Relaxed crystal structures

Sc2GaVN2 (P63/mmc), relaxed in r2SCAN:
{"group": "P6_3/mmc", "cell": {"a": 3.142, "c": 18.664}, "sites": [["V", "2a", 0, 0, 0], ["Ga", "2b", 0, 0, 0.25], ["Sc", "4f", "1/3", "2/3", 0.1244], ["N", "4f", "1/3", "2/3", 0.5636]]}

LiMgSc3V2N6 (R3m), relaxed in r2SCAN:
{"group": "R3m", "cell": {"a": 3.131, "c": 47.006}, "sites": [["N", "3a", 0, 0, 0], ["V", "3a", 0, 0, 0.3603], ["N", "3a", 0, 0, 0.7174], ["Sc", "3a", 0, 0, 0.0787], ["N", "3a", 0, 0, 0.4395], ["Sc", "3a", 0, 0, 0.8009], ["N", "3a", 0, 0, 0.1618], ["Sc", "3a", 0, 0, 0.523], ["N", "3a", 0, 0, 0.8839], ["V", "3a", 0, 0, 0.2414], ["N", "3a", 0, 0, 0.6007], ["Li", "3a", 0, 0, 0.9442], ["Mg", "3a", 0, 0, 0.6471]]}

Li2Sc4HfV2N8 (P3m1), relaxed in r2SCAN:
{"group": "P3m1", "cell": {"a": 3.132, "c": 20.603}, "sites": [["N", "1a", 0, 0, 0], ["Hf", "1b", "1/3", "2/3", 0.0575], ["N", "1c", "2/3", "1/3", 0.12], ["Sc", "1a", 0, 0, 0.1902], ["N", "1b", "1/3", "2/3", 0.2474], ["V", "1c", "2/3", "1/3", 0.3052], ["N", "1a", 0, 0, 0.3609], ["Sc", "1b", "1/3", "2/3", 0.4236], ["N", "1c", "2/3", "1/3", 0.487], ["Sc", "1a", 0, 0, 0.5502], ["N", "1b", "1/3", "2/3", 0.6138], ["Sc", "1c", "2/3", "1/3", 0.6769], ["N", "1a", 0, 0, 0.7399], ["V", "1b", "1/3", "2/3", 0.7965], ["N", "1c", "2/3", "1/3", 0.8508], ["Li", "1a", 0, 0, 0.8857], ["Li", "1c", "2/3", "1/3", 0.9533]]}

LiMgSc5V2N8 (P3m1), relaxed in r2SCAN:
{"group": "P3m1", "cell": {"a": 3.143, "c": 20.807}, "sites": [["N", "1a", 0, 0, 0], ["Sc", "1b", "1/3", "2/3", 0.0661], ["N", "1c", "2/3", "1/3", 0.1256], ["V", "1a", 0, 0, 0.1823], ["N", "1b", "1/3", "2/3", 0.2373], ["Sc", "1c", "2/3", "1/3", 0.2996], ["N", "1a", 0, 0, 0.362], ["Sc", "1b", "1/3", "2/3", 0.4249], ["N", "1c", "2/3", "1/3", 0.4874], ["Sc", "1a", 0, 0, 0.5502], ["N", "1b", "1/3", "2/3", 0.6128], ["Sc", "1c", "2/3", "1/3", 0.6754], ["N", "1a", 0, 0, 0.7378], ["V", "1b", "1/3", "2/3", 0.7923], ["N", "1c", "2/3", "1/3", 0.8504], ["Li", "1a", 0, 0, 0.874], ["Mg", "1c", "2/3", "1/3", 0.9556]]}

LiBeSc5V2N8 (P3m1), relaxed in r2SCAN:
{"group": "P3m1", "cell": {"a": 3.108, "c": 20.291}, "sites": [["N", "1a", 0, 0, 0], ["V", "1b", "1/3", "2/3", 0.0649], ["N", "1c", "2/3", "1/3", 0.12], ["Sc", "1a", 0, 0, 0.1848], ["N", "1b", "1/3", "2/3", 0.2489], ["Sc", "1c", "2/3", "1/3", 0.3137], ["N", "1a", 0, 0, 0.3781], ["Sc", "1b", "1/3", "2/3", 0.4429], ["N", "1c", "2/3", "1/3", 0.5074], ["Sc", "1a", 0, 0, 0.572], ["N", "1b", "1/3", "2/3", 0.6365], ["Sc", "1c", "2/3", "1/3", 0.7008], ["N", "1a", 0, 0, 0.7656], ["V", "1b", "1/3", "2/3", 0.8214], ["N", "1c", "2/3", "1/3", 0.8807], ["Li", "1a", 0, 0, 0.9069], ["Be", "1c", "2/3", "1/3", 0.9697]]}

Li2YSc6ZrV2N11 (Pm), relaxed in r2SCAN:
{"group": "Pm", "cell": {"a": 5.52, "b": 3.17, "c": 28.641, "beta": 90.19}, "sites": [["Li", "1a", 0, 0, 0], ["Li", "1a", 0.3283, 0, 0.0524], ["Li", "1b", 0.4869, 0.5, 0.0013], ["Li", "1b", 0.8261, 0.5, 0.0446], ["Y", "1a", 0.3248, 0, 0.825], ["Y", "1b", 0.8246, 0.5, 0.8251], ["Sc", "1a", 0.3214, 0, 0.2895], ["Sc", "1a", 0.3248, 0, 0.5614], ["Sc", "1a", 0.6557, 0, 0.3802], ["Sc", "1a", 0.658, 0, 0.652], ["Sc", "1a", 0.986, 0, 0.2], ["Sc", "1a", 0.9904, 0, 0.4708], ["Sc", "1b", 0.1557, 0.5, 0.3802], ["Sc", "1b", 0.158, 0.5, 0.652], ["Sc", "1b", 0.4865, 0.5, 0.198], ["Sc", "1b", 0.4903, 0.5, 0.4708], ["Sc", "1b", 0.8204, 0.5, 0.2897], ["Sc", "1b", 0.8248, 0.5, 0.5614], ["Zr", "1a", 0.6583, 0, 0.9266], ["Zr", "1b", 0.1588, 0.5, 0.9259], ["V", "1a", 0.6887, 0, 0.1088], ["V", "1a", 0.9901, 0, 0.7367], ["V", "1b", 0.1515, 0.5, 0.1165], ["V", "1b", 0.4902, 0.5, 0.7367], ["N", "1a", 0.3123, 0, 0.1537], ["N", "1a", 0.3232, 0, 0.425], ["N", "1a", 0.3275, 0, 0.6964], ["N", "1a", 0.3265, 0, 0.9682], ["N", "1a", 0.6534, 0, 0.2432], ["N", "1a", 0.6548, 0, 0.7765], ["N", "1a", 0.6578, 0, 0.5157], ["N", "1a", 0.9794, 0, 0.0738], ["N", "1a", 0.9882, 0, 0.3342], ["N", "1a", 0.9913, 0, 0.8806], ["N", "1a", 0.9925, 0, 0.6064], ["N", "1b", 0.1543, 0.5, 0.2438], ["N", "1b", 0.1548, 0.5, 0.7766], ["N", "1b", 0.1579, 0.5, 0.5157], ["N", "1b", 0.4888, 0.5, 0.3342], ["N", "1b", 0.4925, 0.5, 0.6064], ["N", "1b", 0.4918, 0.5, 0.8808], ["N", "1b", 0.5067, 0.5, 0.0758], ["N", "1b", 0.8232, 0.5, 0.425], ["N", "1b", 0.8257, 0.5, 0.1532], ["N", "1b", 0.8274, 0.5, 0.6964], ["N", "1b", 0.8276, 0.5, 0.9687]]}

Sc3Mn3Al7Si5 (P63/mmc), relaxed in r2SCAN:
{"group": "P6_3/mmc", "cell": {"a": 8.278, "c": 8.902}, "sites": [["Sc", "6h", 0.2005, 0.401, 0.25], ["Mn", "6g", 0.5, 0, 0], ["Al", "12k", 0.1643, 0.3286, 0.58], ["Al", "2b", 0, 0, 0.25], ["Si", "6h", 0.5598, 0.1196, 0.25], ["Si", "4f", "1/3", "2/3", 0.0374]]}

ScMnAl2Si2 (P63/mmc), relaxed in r2SCAN:
{"group": "P6_3/mmc", "cell": {"a": 8.253, "c": 8.914}, "sites": [["Sc", "6h", 0.1983, 0.3966, 0.25], ["Mn", "6g", 0.5, 0, 0], ["Al", "12k", 0.1636, 0.3272, 0.5807], ["Si", "2b", 0, 0, 0.25], ["Si", "6h", 0.5595, 0.119, 0.25], ["Si", "4f", "1/3", "2/3", 0.0386]]}

LiBeSc5V2N8 (P2/m), relaxed in r2SCAN:
{"group": "P2/m", "cell": {"a": 5.398, "b": 3.116, "c": 20.287, "beta": 90.02}, "sites": [["Be", "2m", 0.1598, 0, 0.0297], ["Li", "2n", 0.6592, 0.5, 0.0347], ["N", "2m", 0.8564, 0, 0.0577], ["N", "2n", 0.303, 0.5, 0.0615], ["V", "2m", 0.4856, 0, 0.1245], ["V", "2n", 0.0103, 0.5, 0.1194], ["N", "2m", 0.1661, 0, 0.1787], ["N", "2n", 0.6664, 0.5, 0.1763], ["Sc", "2m", 0.8316, 0, 0.2413], ["Sc", "2n", 0.3323, 0.5, 0.2431], ["N", "2m", 0.4999, 0, 0.3064], ["N", "2n", -0.0006, 0.5, 0.3063], ["Sc", "2m", 0.1659, 0, 0.3711], ["Sc", "2n", 0.667, 0.5, 0.371], ["N", "2m", 0.8333, 0, 0.4354], ["N", "2n", 0.3332, 0.5, 0.4355], ["Sc", "1g", 0.5, 0, 0.5], ["Sc", "1f", 0, 0.5, 0.5]]}

Li2Sc4HfV2N8 (Pc), relaxed in r2SCAN:
{"group": "Pc", "cell": {"a": 20.63, "b": 6.287, "c": 5.416, "beta": 90.2}, "sites": [["Li", "2a", 0, 0.1119, 0], ["Li", "2a", 0.0001, 0.3839, 0.5197], ["Li", "2a", 0.0673, 0.1321, 0.6732], ["Li", "2a", 0.0667, 0.3623, 0.1776], ["Sc", "2a", 0.4105, 0.1251, 0.6726], ["Sc", "2a", 0.4104, 0.375, 0.1726], ["Sc", "2a", 0.5357, 0.125, 0.3412], ["Sc", "2a", 0.5357, 0.3751, 0.8413], ["Sc", "2a", 0.6615, 0.1249, 0.0095], ["Sc", "2a", 0.6616, 0.3749, 0.5099], ["Sc", "2a", 0.7872, 0.3754, 0.1767], ["Sc", "2a", 0.7884, 0.1215, 0.6783], ["Hf", "2a", 0.2797, 0.1249, 0.0058], ["Hf", "2a", 0.2797, 0.3752, 0.5062], ["V", "2a", 0.1572, 0.3848, 0.8338], ["V", "2a", 0.1581, 0.1154, 0.3326], ["V", "2a", 0.9053, 0.3601, 0.8403], ["V", "2a", 0.911, 0.1524, 0.3291], ["N", "2a", 0.1075, 0.1167, 0.0105], ["N", "2a", 0.1069, 0.3837, 0.5131], ["N", "2a", 0.2203, 0.1285, 0.6693], ["N", "2a", 0.2203, 0.3716, 0.1696], ["N", "2a", 0.342, 0.1256, 0.3391], ["N", "2a", 0.3421, 0.3745, 0.8391], ["N", "2a", 0.4701, 0.125, 0.0072], ["N", "2a", 0.4701, 0.3749, 0.5072], ["N", "2a", 0.5974, 0.3749, 0.1754], ["N", "2a", 0.5975, 0.1248, 0.6755], ["N", "2a", 0.7242, 0.3752, 0.8437], ["N", "2a", 0.7246, 0.125, 0.3437], ["N", "2a", 0.8495, 0.1256, 0.0129], ["N", "2a", 0.8511, 0.3787, 0.5111], ["N", "2a", 0.9589, 0.1244, 0.6733], ["N", "2a", 0.9619, 0.3613, 0.1802]]}

LiMgSc5V2N8 (P3m1), relaxed in PBEsol:
{"group": "P3m1", "cell": {"a": 3.104, "c": 20.702}, "sites": [["N", "1a", 0, 0, 0], ["Sc", "1b", "1/3", "2/3", 0.0661], ["N", "1c", "2/3", "1/3", 0.1264], ["V", "1a", 0, 0, 0.1806], ["N", "1b", "1/3", "2/3", 0.2342], ["Sc", "1c", "2/3", "1/3", 0.2972], ["N", "1a", 0, 0, 0.3593], ["Sc", "1b", "1/3", "2/3", 0.4224], ["N", "1c", "2/3", "1/3", 0.4848], ["Sc", "1a", 0, 0, 0.5478], ["N", "1b", "1/3", "2/3", 0.6103], ["Sc", "1c", "2/3", "1/3", 0.6726], ["N", "1a", 0, 0, 0.7363], ["V", "1b", "1/3", "2/3", 0.7877], ["N", "1c", "2/3", "1/3", 0.8463], ["Li", "1a", 0, 0, 0.8708], ["Mg", "1c", "2/3", "1/3", 0.9547]]}

LiMgSc5V2N8 (P31m), no spin, relaxed in r2SCAN:
{"group": "P31m", "cell": {"a": 5.419, "c": 20.869}, "sites": [["N", "3c", 0.6656, 0, 0], ["Sc", "3c", 0.337, 0, 0.0652], ["N", "1a", 0, 0, 0.1218], ["N", "2b", "1/3", "2/3", 0.1271], ["V", "3c", 0.7083, 0, 0.1815], ["N", "3c", 0.3229, 0, 0.2362], ["Sc", "1a", 0, 0, 0.3039], ["Sc", "2b", "1/3", "2/3", 0.2974], ["N", "3c", 0.6658, 0, 0.3606], ["Sc", "3c", 0.3343, 0, 0.4249], ["N", "1a", 0, 0, 0.4858], ["N", "2b", "1/3", "2/3", 0.486], ["Sc", "3c", 0.6655, 0, 0.55], ["N", "3c", 0.3333, 0, 0.6113], ["Sc", "1a", 0, 0, 0.6703], ["Sc", "2b", "1/3", "2/3", 0.6769], ["N", "3c", 0.6751, 0, 0.7365], ["V", "3c", 0.2923, 0, 0.7904], ["N", "1a", 0, 0, 0.853], ["N", "2b", "1/3", "2/3", 0.8473], ["Li", "3c", 0.6553, 0, 0.8717], ["Mg", "1a", 0, 0, 0.9554], ["Mg", "2b", "1/3", "2/3", 0.9541]]}

LiMgSc5V2N8 (P2/m), relaxed in r2SCAN:
{"group": "P2/m", "cell": {"a": 5.413, "b": 3.16, "c": 20.827, "beta": 89.47}, "sites": [["Mg", "2m", 0.1926, 0, 0.0337], ["Li", "2n", 0.6584, 0.5, 0.0471], ["N", "2m", 0.8379, 0, 0.0724], ["N", "2n", 0.3372, 0.5, 0.08], ["Sc", "2m", 0.5045, 0, 0.1416], ["Sc", "2n", 0.0005, 0.5, 0.1382], ["N", "2m", 0.1613, 0, 0.2014], ["N", "2n", 0.6697, 0.5, 0.2016], ["V", "2m", 0.8444, 0, 0.2567], ["V", "2n", 0.3309, 0.5, 0.2581], ["N", "2m", 0.5065, 0, 0.3126], ["N", "2n", 0.0071, 0.5, 0.3131], ["Sc", "2m", 0.1705, 0, 0.3753], ["Sc", "2n", 0.6696, 0.5, 0.3744], ["N", "2m", 0.8355, 0, 0.4374], ["N", "2n", 0.3356, 0.5, 0.4374], ["Sc", "1g", 0.5, 0, 0.5], ["Sc", "1f", 0, 0.5, 0.5]]}

LiMgSc5V2N8 (R3m), relaxed in r2SCAN:
{"group": "R3m", "cell": {"a": 3.188, "c": 62.959}, "sites": [["N", "3a", 0, 0, 0], ["Mg", "3a", 0, 0, 0.0338], ["N", "3a", 0, 0, 0.3828], ["Sc", "3a", 0, 0, 0.737], ["N", "3a", 0, 0, 0.0908], ["Sc", "3a", 0, 0, 0.4449], ["N", "3a", 0, 0, 0.7987], ["Sc", "3a", 0, 0, 0.1528], ["N", "3a", 0, 0, 0.5066], ["Sc", "3a", 0, 0, 0.8606], ["N", "3a", 0, 0, 0.2145], ["Sc", "3a", 0, 0, 0.5684], ["N", "3a", 0, 0, 0.9223], ["V", "3a", 0, 0, 0.2729], ["N", "3a", 0, 0, 0.6267], ["Li", "3a", 0, 0, 0.9659], ["V", "3a", 0, 0, 0.6578]]}
